Computed properties of LaPdGa2Al4 (P4/mmm)

LaPdGa2Al4 was modelled from LaAuGa2Al4 (P4/mmm; itself a constructed crystal) by replacing Au by Pd.

How was it computed?
The geometry is from r2SCAN (our DFT code, 500 eV cutoff) under symmetry constraints. Values from the hybrid HSE06 (our DFT code) and PBEsol (our DFT code) follow a separate relaxation.

Computing times, on virtual CPUs of a shared AMD EPYC server
Method | k-points | One run
r2SCAN (our DFT code) | 8×8×5 | 48 s on 1 CPU
PBEsol (our DFT code) | 8×8×5 | 27 s on 1 CPU
r2SCAN+SOC (our DFT code) | 8×8×5 | 82 s on 1 CPU
mBEEF (VASP) | 8×8×5 | not given
HSE06 (our DFT code) | 7×7×4 | 41 s on 4 CPUs
One run is the wall time to compute the 8-atom cell from scratch, at fixed geometry with those k-points, plus any analysis of its bands, orbitals and charges, which differs between methods.

The resistivity is only the part that phonons cause in a perfect, ordered crystal, by the Boltzmann equation with harmonic phonons and no thermal expansion. In tests, half of 74 compounds measured 1.1 to 2 times r2SCAN's value, or 1.2 to 2.1 times PBEsol's, in part from their defects. A quarter measured more, carbides often several times as much, and a few about a third less than was computed. The mean over directions is the inverse of the mean conductivity, and is near a polycrystal's value. HSE06 tends to make a metal's bands too wide and its moments too large, so a GGA is often nearer to measurement.

Where are the atoms?
data_LaPdGa2Al4
_symmetry_space_group_name_H-M 'P4/mmm'
_symmetry_Int_Tables_number 123
_cell_length_a 4.292
_cell_length_b 4.292
_cell_length_c 8.186
_cell_angle_alpha 90
_cell_angle_beta 90
_cell_angle_gamma 90
loop_
_atom_site_label
_atom_site_fract_x
_atom_site_fract_y
_atom_site_fract_z
Al1 0 0.5 0.3311
Ga1 0.5 0.5 0.1489
La1 0 0 0
Pd1 0 0 0.5

What does the calculation predict?
Formation energy (eV/atom): r2SCAN gives −0.675, HSE06 gives −0.708, PBEsol gives −0.628
Volume per atom (Å³): r2SCAN gives 18.85, HSE06 gives 18.89, PBEsol gives 18.56
Resistivity from phonons at 300 K (mean over directions), in μΩ cm: r2SCAN gives 16.0, PBEsol gives 16.7
Bulk modulus (GPa): HSE06 gives 94, PBEsol gives 96

It has no band gap in r2SCAN. It has none in HSE06 either.

What is known of its stability?
At 0 K, r2SCAN finds no imaginary vibration in a supercell of 144 atoms.